Relaxed crystal structures

Mn3Ir4Ge (P-6m2), relaxed in r2SCAN:
{"group": "P-6m2", "cell": {"a": 5.453, "c": 4.364}, "sites": [["Ir", "1a", 0, 0, 0], ["Mn", "3j", 0.5029, 0.4971, 0], ["Ge", "1d", "1/3", "2/3", 0.5], ["Ir", "3k", 0.8339, 0.1661, 0.5]]}

MnIr4Ge (P-3m1), relaxed in r2SCAN:
{"group": "P-3m1", "cell": {"a": 2.788, "c": 12.616}, "sites": [["Mn", "1a", 0, 0, 0], ["Ir", "2d", "1/3", "2/3", 0.1628], ["Ir", "2d", "2/3", "1/3", 0.3449], ["Ge", "1b", 0, 0, 0.5]]}

Mn3Ni4Ge (P4/mmm), relaxed in r2SCAN:
{"group": "P4/mmm", "cell": {"a": 5.508, "c": 3.238}, "sites": [["Mn", "1a", 0, 0, 0], ["Mn", "2f", 0, 0.5, 0], ["Ni", "4k", 0.2528, 0.2528, 0.5], ["Ge", "1c", 0.5, 0.5, 0]]}

Mn4Ir3Ge (Pmmm), relaxed in r2SCAN:
{"group": "Pmmm", "cell": {"a": 3.583, "b": 3.959, "c": 7.859}, "sites": [["Mn", "1b", 0.5, 0, 0], ["Mn", "1e", 0, 0.5, 0], ["Mn", "2t", 0.5, 0.5, 0.2447], ["Ir", "2q", 0, 0, 0.2405], ["Ir", "1g", 0, 0.5, 0.5], ["Ge", "1d", 0.5, 0, 0.5]]}

Y2Mn3Ge (R-3m), relaxed in r2SCAN:
{"group": "R-3m", "cell": {"a": 5.499, "c": 13.528}, "sites": [["Y", "6c", 0, 0, 0.3754], ["Mn", "9d", 0.5, 0, 0.5], ["Ge", "3a", 0, 0, 0]]}

Mn3Ir4Ge (R-3m), relaxed in r2SCAN:
{"group": "R-3m", "cell": {"a": 5.566, "c": 12.615}, "sites": [["Ge", "3a", 0, 0, 0], ["Mn", "9e", 0.5, 0, 0], ["Ir", "3b", 0, 0, 0.5], ["Ir", "9d", 0.5, 0, 0.5]]}

Mn3Rh4Ge (R-3m), relaxed in r2SCAN:
{"group": "R-3m", "cell": {"a": 5.58, "c": 12.431}, "sites": [["Ge", "3a", 0, 0, 0], ["Mn", "9e", 0.5, 0, 0], ["Rh", "3b", 0, 0, 0.5], ["Rh", "9d", 0.5, 0, 0.5]]}

Mn3GeB (Pm-3m), relaxed in r2SCAN:
{"group": "Pm-3m", "cell": {"a": 4.102}, "sites": [["Ge", "1a", 0, 0, 0], ["B", "1b", 0.5, 0.5, 0.5], ["Mn", "3c", 0, 0.5, 0.5]]}
